Relaxed crystal structures

Li4RuH5 (I4/m), relaxed in PBEsol:
{"group": "I4/m", "cell": {"a": 6.358, "c": 3.866}, "sites": [["Li", "8h", 0.2171, 0.3847, 0], ["Ru", "2a", 0, 0, 0], ["H", "2b", 0, 0, 0.5], ["H", "8h", 0.0636, 0.7349, 0]]}

LiFeAlH6 (P63), relaxed in r2SCAN:
{"group": "P6_3", "cell": {"a": 4.234, "c": 9.007}, "sites": [["Li", "2b", "1/3", "2/3", 0], ["Fe", "2b", "1/3", "2/3", 0.2876], ["Al", "2a", 0, 0, 0.2789], ["H", "6c", 0.0274, 0.6406, 0.181], ["H", "6c", 0.0643, 0.3676, 0.399]]}

LiFeAlH6 (R3), relaxed in r2SCAN:
{"group": "R3", "cell": {"a": 4.481, "c": 11.181}, "sites": [["Fe", "3a", 0, 0, 0], ["Al", "3a", 0, 0, 0.4942], ["Li", "3a", 0, 0, 0.2414], ["H", "9b", 0.0477, 0.3143, 0.08], ["H", "9b", 0.9244, 0.6757, 0.9192]]}
